Relaxed structures from a DFT study of one Cu atom on free-standing pristine graphene, at 2% biaxial tension

They can include metastable forms and reference structures, such as a clean host or a free molecule. Learned potentials proposed many of the starting structures, and made any amorphous part.

A slab (C72Cu, net moment 1 μB), relaxed in r2SCAN+rVV10:
73
Lattice="15.0231 0 0 -7.5115 13.0104 0 0 0 14" pbc="T T F"
C 1.234 0.733 6.027
C 3.742 0.725 5.97
C 6.243 0.723 5.962
C 8.745 0.723 5.961
C 11.247 0.723 5.962
C 13.748 0.725 5.971
C 4.992 1.446 5.964
C 7.494 1.446 5.961
C 9.996 1.446 5.961
C 12.498 1.447 5.964
C -0.028 1.455 5.979
C 2.495 1.455 5.979
C -0.021 2.896 5.97
C 2.488 2.896 5.97
C 4.991 2.893 5.964
C 7.494 2.891 5.962
C 9.996 2.892 5.962
C 12.499 2.893 5.964
C -1.273 3.617 5.965
C 1.233 3.617 5.972
C 3.74 3.617 5.965
C 6.242 3.615 5.963
C 8.745 3.615 5.962
C 11.248 3.615 5.963
C -1.271 5.061 5.964
C 1.234 5.06 5.968
C 3.738 5.061 5.964
C 6.241 5.06 5.963
C 8.745 5.06 5.963
C 11.249 5.06 5.963
C -2.523 5.783 5.963
C -0.019 5.784 5.965
C 2.486 5.784 5.965
C 4.99 5.783 5.963
C 7.493 5.783 5.963
C 9.997 5.783 5.963
C -2.522 7.228 5.963
C -0.018 7.228 5.964
C 2.485 7.228 5.964
C 4.989 7.228 5.963
C 7.493 7.227 5.965
C 9.997 7.227 5.965
C -3.773 7.95 5.964
C 6.24 7.95 5.964
C -1.27 7.951 5.963
C 1.233 7.951 5.963
C 3.737 7.951 5.963
C 8.745 7.951 5.967
C -3.772 9.394 5.964
C -1.269 9.396 5.963
C 1.234 9.396 5.962
C 3.737 9.396 5.963
C 6.239 9.394 5.964
C 8.745 9.394 5.972
C -5.024 10.115 5.97
C -2.521 10.118 5.964
C -0.018 10.119 5.962
C 2.485 10.119 5.962
C 4.988 10.118 5.964
C 7.49 10.115 5.97
C -5.016 11.556 5.98
C -2.52 11.564 5.964
C -0.018 11.565 5.961
C 2.485 11.565 5.961
C 4.987 11.564 5.964
C 7.484 11.556 5.979
C -6.278 12.278 6.028
C -3.77 12.286 5.971
C -1.269 12.288 5.962
C 1.233 12.288 5.961
C 3.735 12.288 5.961
C 6.237 12.286 5.97
Cu -6.275 13.003 8.039

A slab (C72Cu, net moment 1 μB), relaxed in r2SCAN+rVV10:
73
Lattice="15.0231 0 0 -7.5115 13.0104 0 0 0 14" pbc="T T F"
C 1.258 0.732 5.97
C 3.76 0.73 5.964
C 6.262 0.729 5.963
C 8.765 0.729 5.966
C 11.267 0.731 5.972
C 13.77 0.742 5.979
C 0.003 1.457 5.97
C 2.507 1.454 5.964
C 5.011 1.452 5.963
C 7.514 1.452 5.964
C 10.017 1.452 5.968
C 12.519 1.457 5.97
C 0.003 2.9 5.964
C 2.507 2.899 5.961
C 5.01 2.898 5.962
C 7.514 2.898 5.964
C 10.017 2.898 5.966
C 12.52 2.901 5.965
C -1.251 3.622 5.964
C 1.255 3.622 5.961
C 3.758 3.621 5.961
C 6.262 3.62 5.963
C 8.765 3.62 5.964
C 11.268 3.622 5.965
C -1.25 5.067 5.963
C 1.254 5.067 5.961
C 3.758 5.066 5.961
C 6.262 5.065 5.962
C 8.766 5.066 5.964
C 11.269 5.066 5.964
C -2.502 5.789 5.964
C 0.002 5.789 5.962
C 2.506 5.789 5.961
C 5.009 5.788 5.962
C 7.513 5.788 5.963
C 10.017 5.788 5.964
C -2.502 7.235 5.964
C 0.002 7.234 5.963
C 2.505 7.234 5.962
C 5.009 7.233 5.962
C 7.514 7.232 5.964
C 10.018 7.233 5.965
C -3.753 7.957 5.965
C -1.25 7.957 5.964
C 1.253 7.957 5.962
C 3.757 7.956 5.962
C 6.261 7.955 5.964
C 8.766 7.954 5.965
C -3.753 9.403 5.968
C -1.25 9.403 5.964
C 1.253 9.402 5.963
C 3.756 9.401 5.964
C 6.261 9.398 5.97
C 8.768 9.398 5.97
C -5.003 10.124 5.972
C -2.501 10.126 5.965
C 0.001 10.126 5.964
C 2.504 10.125 5.964
C 5.006 10.123 5.97
C 7.516 10.113 5.979
C -5.001 11.571 5.97
C -2.5 11.571 5.964
C 0.002 11.571 5.964
C 2.502 11.57 5.965
C 4.997 11.567 5.979
C 7.522 11.566 6.028
C -6.245 12.298 5.979
C -3.75 12.295 5.964
C -1.25 12.294 5.964
C 1.252 12.294 5.964
C 3.753 12.294 5.97
C 6.253 12.299 6.027
Cu 6.882 11.919 8.039

A slab (C72Cu, net moment 1 μB), relaxed in r2SCAN+rVV10:
73
Lattice="15.0231 0 0 -7.5115 13.0104 0 0 0 14" pbc="T T F"
C 1.253 0.725 5.982
C 3.755 0.724 5.97
C 6.258 0.724 5.962
C 8.76 0.724 5.963
C 11.262 0.727 5.975
C 13.773 0.736 5.989
C 2.503 1.447 5.975
C 5.006 1.446 5.964
C 7.509 1.447 5.96
C 10.012 1.448 5.964
C 0.001 1.451 5.979
C 12.517 1.451 5.976
C 0 2.895 5.969
C 2.503 2.893 5.969
C 5.007 2.892 5.962
C 7.51 2.892 5.956
C 10.014 2.893 5.956
C 12.517 2.894 5.963
C -1.253 3.616 5.963
C 1.251 3.616 5.966
C 3.754 3.614 5.964
C 6.258 3.615 5.957
C 8.761 3.615 5.953
C 11.265 3.616 5.955
C -1.253 5.061 5.957
C 1.251 5.061 5.962
C 3.754 5.06 5.962
C 6.259 5.06 5.957
C 8.762 5.06 5.951
C 11.266 5.061 5.951
C -2.505 5.784 5.952
C -0.001 5.783 5.958
C 2.502 5.782 5.962
C 5.006 5.782 5.96
C 7.51 5.782 5.954
C 10.014 5.783 5.95
C -2.505 7.229 5.953
C -0.001 7.229 5.958
C 2.502 7.227 5.963
C 5.006 7.227 5.964
C 7.511 7.227 5.958
C 10.015 7.228 5.953
C 3.753 7.948 5.966
C 6.259 7.949 5.965
C 8.763 7.95 5.958
C -3.757 7.951 5.954
C -1.253 7.951 5.956
C 1.25 7.951 5.962
C -3.756 9.397 5.959
C -1.253 9.397 5.959
C 1.25 9.397 5.967
C 3.752 9.393 5.975
C 6.259 9.392 5.977
C 8.764 9.395 5.967
C -5.007 10.119 5.966
C -2.505 10.12 5.96
C -0.002 10.12 5.963
C 2.5 10.118 5.976
C 5.003 10.107 5.987
C 7.514 10.117 5.978
C -5.005 11.565 5.971
C -2.504 11.565 5.964
C -0.003 11.565 5.963
C 2.498 11.566 5.974
C 4.998 11.56 6.037
C 7.523 11.562 5.991
C -6.256 12.288 5.981
C -3.756 12.288 5.968
C -1.254 12.288 5.963
C 1.247 12.289 5.966
C 3.742 12.292 5.987
C 6.267 12.293 6.039
Cu 5.636 11.928 8.05

A slab (C72Cu, net moment 1 μB), relaxed in r2SCAN+rVV10:
73
Lattice="15.0231 0 0 -7.5115 13.0104 0 0 0 14" pbc="T T F"
C 8.761 0.723 5.947
C 11.262 0.722 5.942
C 7.51 1.446 5.95
C 10.011 1.446 5.943
C 12.511 1.445 5.945
C 7.51 2.891 5.949
C 10.013 2.891 5.943
C 12.515 2.893 5.945
C -1.256 3.62 5.945
C 8.762 3.614 5.946
C 11.265 3.614 5.942
C -1.254 5.064 5.942
C 1.252 5.064 5.947
C 8.762 5.06 5.946
C 11.265 5.061 5.942
C -2.507 5.785 5.941
C -0.002 5.785 5.946
C 2.504 5.785 5.949
C 7.51 5.783 5.949
C 10.014 5.783 5.944
C -2.505 7.229 5.945
C -0.001 7.23 5.948
C 7.51 7.228 5.949
C 10.014 7.228 5.946
C -3.757 7.951 5.946
C -1.254 7.952 5.948
C 1.25 7.952 5.95
C 6.258 7.951 5.95
C 8.762 7.951 5.948
C -3.756 9.396 5.949
C 3.754 9.396 5.949
C 6.258 9.395 5.949
C 8.763 9.395 5.948
C -5.008 10.117 5.948
C 2.502 10.119 5.95
C 5.005 10.117 5.947
C 7.51 10.119 5.949
C -5.006 11.562 5.95
C 2.501 11.564 5.948
C 5.004 11.562 5.945
C 1.25 12.287 5.949
C 3.752 12.286 5.946
C 6.254 12.282 5.948
C 1.264 0.715 5.968
C 3.758 0.722 5.952
C 6.259 0.723 5.952
C 13.757 0.715 5.962
C -0.002 1.446 6.014
C 2.509 1.445 5.954
C 5.009 1.446 5.952
C -0.001 2.906 5.964
C 2.505 2.893 5.954
C 5.008 2.891 5.953
C 1.253 3.62 5.951
C 3.755 3.614 5.953
C 6.258 3.614 5.952
C 3.755 5.061 5.952
C 6.259 5.06 5.952
C 5.006 5.783 5.952
C 2.503 7.229 5.95
C 5.006 7.228 5.951
C 3.754 7.951 5.951
C -1.253 9.396 5.951
C 1.25 9.396 5.951
C -2.505 10.119 5.951
C -0.002 10.119 5.952
C -2.504 11.564 5.953
C -0.001 11.564 5.952
C 7.51 11.562 5.951
C -6.257 12.282 5.952
C -3.755 12.286 5.953
C -1.253 12.287 5.953
Cu 0.005 1.448 8.059
